Relaxed structures: Pnma TcP3(100) on P42/mnm SnO2(110)

4 cells of TcP3(100) on 3 of SnO2(110), with [010] along [001]; the film is strained by +3.2% and −1.7% in the plane and +0.4% along its normal. The learned potential PET-MAD placed the film on the substrate, for up to three pairs of terminations. DFT then relaxed up to 6 Å on each side of the interface, with the rest of the substrate held and the rest of the film rigid, and the same atoms of each slab alone.

The interface (72 O, 72 P, 36 Sn and 24 Tc atoms), relaxed in r2SCAN+rVV10:
204
Lattice="3.2048 0 0 0 20.1608 0 0 0 56" pbc="T T F"
O 3.204 0 6.854
O 3.204 6.721 6.854
O 3.204 13.441 6.854
O 1.602 2.111 8.027
O 1.602 4.6 8.025
Sn 1.602 6.716 8.02
O 1.602 8.831 8.027
O 1.602 11.32 8.025
Sn 1.602 13.437 8.02
O 1.602 15.552 8.027
O 1.602 18.04 8.025
Sn 1.602 20.157 8.02
Sn 3.204 3.356 8.29
Sn 3.204 10.076 8.29
Sn 3.204 16.796 8.29
O 0.001 6.716 9.467
O 0.001 13.437 9.467
O 0.001 20.157 9.467
O 3.204 3.359 10.283
O 3.204 10.08 10.283
O 3.204 16.8 10.283
Sn 0 6.718 11.514
Sn 0 13.438 11.514
Sn 0 20.158 11.514
O 1.603 1.313 11.56
Sn 1.602 3.358 11.603
O 1.602 5.403 11.562
O 1.603 8.033 11.56
Sn 1.602 10.078 11.603
O 1.602 12.123 11.562
O 1.603 14.753 11.56
Sn 1.602 16.798 11.603
O 1.602 18.843 11.562
O 0 3.36 12.86
O 0 10.08 12.86
O 0 16.801 12.86
O 0 0 13.608
O 0 6.72 13.608
O 0 13.441 13.608
Sn 1.602 0 14.914
O 1.602 2.054 14.914
Sn 0 3.36 14.914
O 1.602 4.666 14.914
Sn 1.602 6.72 14.914
O 1.602 8.774 14.914
Sn 0 10.08 14.914
O 1.602 11.386 14.914
Sn 1.602 13.441 14.914
O 1.602 15.495 14.914
Sn 0 16.801 14.914
O 1.602 18.107 14.914
O 0 0 16.22
O 0 6.72 16.22
O 0 13.441 16.22
O 0 3.36 16.968
O 0 10.08 16.968
O 0 16.801 16.968
Sn 0 0 18.274
O 1.602 1.306 18.274
Sn 1.602 3.36 18.274
O 1.602 5.414 18.274
Sn 0 6.72 18.274
O 1.602 8.026 18.274
Sn 1.602 10.08 18.274
O 1.602 12.134 18.274
Sn 0 13.441 18.274
O 1.602 14.747 18.274
Sn 1.602 16.801 18.274
O 1.602 18.855 18.274
O 0 3.36 19.58
O 0 10.08 19.58
O 0 16.801 19.58
O 0 0 20.328
O 0 6.72 20.328
O 0 13.441 20.328
Sn 0.013 3.369 21.598
O 1.613 4.661 21.618
Sn 1.6 6.715 21.638
O 1.579 8.757 21.626
Sn 3.181 10.077 21.612
O 1.579 11.391 21.637
O 1.616 15.498 21.612
Sn 0.015 16.786 21.585
O 1.616 2.069 21.684
Sn 1.601 13.441 21.655
O 1.617 18.091 21.682
Sn 1.61 20.159 21.65
O 0.014 0.002 22.942
O 3.2 6.595 22.978
O 3.204 13.562 22.996
O 3.098 10.04 23.636
O 0.045 3.505 23.679
O 0.049 16.65 23.652
O 1.628 1.342 24.845
O 1.58 7.996 24.835
O 1.593 12.116 24.781
O 1.633 18.823 24.838
Sn 1.657 3.347 24.895
Sn 1.434 10.057 24.938
Sn 1.661 16.797 24.856
Sn 3.199 6.752 25.03
Sn 0.02 20.154 25.021
Sn 0.004 13.37 25.076
O 1.638 5.341 25.329
O 1.637 14.79 25.353
O 2.945 10.013 26.247
O 0.093 17.168 26.225
O 0.091 3.076 26.312
P 0.234 7.072 27.633
P 0.346 12.3 27.558
P 0.225 2.172 27.702
P 0.231 17.039 27.833
Tc 1.88 0.532 28.286
Tc 2.072 10.607 28.359
Tc 1.851 5.539 28.499
Tc 1.848 15.548 28.597
P 0.411 8.948 28.812
P 0.254 19.002 28.804
P 0.251 3.884 29.005
P 0.264 13.862 28.985
P 1.881 1.401 30.429
P 1.908 6.518 30.491
P 1.919 11.46 30.451
P 1.875 16.597 30.546
P 0.319 8.008 30.842
P 0.28 2.873 30.914
P 0.306 12.924 30.932
P 0.274 18.09 30.862
P 1.894 0.513 32.478
P 1.903 5.567 32.491
P 1.899 10.591 32.487
P 1.896 15.643 32.517
Tc 0.294 3.921 32.988
Tc 0.294 8.961 32.988
Tc 0.294 14.002 32.988
Tc 0.294 19.042 32.988
P 1.9 2.251 33.855
P 1.9 7.291 33.855
P 1.9 12.331 33.855
P 1.9 17.371 33.855
P 0.295 4.772 35.189
P 0.295 9.812 35.189
P 0.295 14.852 35.189
P 0.295 19.892 35.189
Tc 1.896 1.401 36.054
Tc 1.896 6.441 36.054
Tc 1.896 11.481 36.054
Tc 1.896 16.521 36.054
P 0.293 3.041 36.556
P 0.293 8.081 36.556
P 0.293 13.121 36.556
P 0.293 18.161 36.556
P 1.897 0.399 38.18
P 1.897 5.439 38.18
P 1.897 10.479 38.18
P 1.897 15.52 38.18
P 0.294 3.958 38.565
P 0.294 8.998 38.565
P 0.294 14.038 38.565
P 0.294 19.078 38.565
P 1.894 1.317 40.185
P 1.894 6.357 40.185
P 1.894 11.397 40.185
P 1.894 16.437 40.185
Tc 0.291 2.955 40.691
Tc 0.291 7.995 40.691
Tc 0.291 13.036 40.691
Tc 0.291 18.076 40.691
P 1.892 4.628 41.554
P 1.892 9.668 41.554
P 1.892 14.708 41.554
P 1.892 19.749 41.554
P 0.292 2.108 42.895
P 0.292 7.149 42.895
P 0.292 12.189 42.895
P 0.292 17.229 42.895
Tc 1.895 0.436 43.759
Tc 1.895 5.476 43.759
Tc 1.895 10.516 43.759
Tc 1.895 15.557 43.759
P 0.294 3.837 44.266
P 0.294 8.877 44.266
P 0.294 13.918 44.266
P 0.294 18.958 44.266
P 1.893 1.42 45.885
P 1.893 6.461 45.885
P 1.893 11.501 45.885
P 1.893 16.541 45.885
P 0.292 2.899 46.254
P 0.292 7.939 46.254
P 0.292 12.979 46.254
P 0.292 18.019 46.254
P 1.885 0.568 47.95
P 1.885 5.609 47.95
P 1.885 10.649 47.95
P 1.885 15.689 47.95
Tc 0.285 3.867 48.243
Tc 0.285 8.908 48.243
Tc 0.285 13.948 48.243
Tc 0.285 18.988 48.243
P 1.88 2.351 49.176
P 1.88 7.391 49.176
P 1.88 12.431 49.176
P 1.88 17.472 49.176

The strained slab of Pnma TcP3(100) alone (72 P and 24 Tc atoms), relaxed in r2SCAN+rVV10:
96
Lattice="3.2048 0 0 0 20.1608 0 0 0 35.84" pbc="T T F"
P 0.308 1.999 7.051
P 0.308 7.039 7.051
P 0.308 12.079 7.051
P 0.308 17.119 7.051
Tc 1.911 0.43 8.034
Tc 1.911 5.47 8.034
Tc 1.911 10.51 8.034
Tc 1.911 15.55 8.034
P 0.308 3.756 8.383
P 0.308 8.797 8.383
P 0.308 13.837 8.383
P 0.308 18.877 8.383
P 1.911 1.385 10.027
P 1.911 6.425 10.027
P 1.911 11.466 10.027
P 1.911 16.506 10.027
P 0.308 2.881 10.414
P 0.308 7.921 10.414
P 0.308 12.962 10.414
P 0.308 18.002 10.414
P 1.911 0.476 12.041
P 1.911 5.516 12.041
P 1.911 10.556 12.041
P 1.911 15.597 12.041
Tc 0.307 3.877 12.53
Tc 0.307 8.917 12.53
Tc 0.307 13.957 12.53
Tc 0.307 18.997 12.53
P 1.913 2.206 13.396
P 1.913 7.246 13.396
P 1.913 12.286 13.396
P 1.913 17.326 13.396
P 0.307 4.727 14.731
P 0.307 9.767 14.731
P 0.307 14.807 14.731
P 0.307 19.848 14.731
Tc 1.909 1.356 15.596
Tc 1.909 6.396 15.596
Tc 1.909 11.437 15.596
Tc 1.909 16.477 15.596
P 0.305 2.996 16.098
P 0.305 8.036 16.098
P 0.305 13.077 16.098
P 0.305 18.117 16.098
P 1.909 0.354 17.722
P 1.909 5.395 17.722
P 1.909 10.435 17.722
P 1.909 15.475 17.722
P 0.306 3.913 18.107
P 0.306 8.953 18.107
P 0.306 13.994 18.107
P 0.306 19.034 18.107
P 1.907 1.272 19.727
P 1.907 6.312 19.727
P 1.907 11.352 19.727
P 1.907 16.393 19.727
Tc 0.304 2.911 20.233
Tc 0.304 7.951 20.233
Tc 0.304 12.991 20.233
Tc 0.304 18.031 20.233
P 1.905 4.583 21.096
P 1.905 9.624 21.096
P 1.905 14.664 21.096
P 1.905 19.704 21.096
P 0.304 2.064 22.437
P 0.304 7.104 22.437
P 0.304 12.144 22.437
P 0.304 17.184 22.437
Tc 1.907 0.391 23.301
Tc 1.907 5.432 23.301
Tc 1.907 10.472 23.301
Tc 1.907 15.512 23.301
P 0.307 3.793 23.808
P 0.307 8.833 23.808
P 0.307 13.873 23.808
P 0.307 18.913 23.808
P 1.906 1.376 25.426
P 1.906 6.416 25.426
P 1.906 11.456 25.426
P 1.906 16.496 25.426
P 0.304 2.854 25.796
P 0.304 7.894 25.796
P 0.304 12.934 25.796
P 0.304 17.975 25.796
P 1.897 0.524 27.492
P 1.897 5.564 27.492
P 1.897 10.604 27.492
P 1.897 15.644 27.492
Tc 0.298 3.823 27.785
Tc 0.298 8.863 27.785
Tc 0.298 13.903 27.785
Tc 0.298 18.943 27.785
P 1.893 2.307 28.718
P 1.893 7.347 28.718
P 1.893 12.387 28.718
P 1.893 17.427 28.718
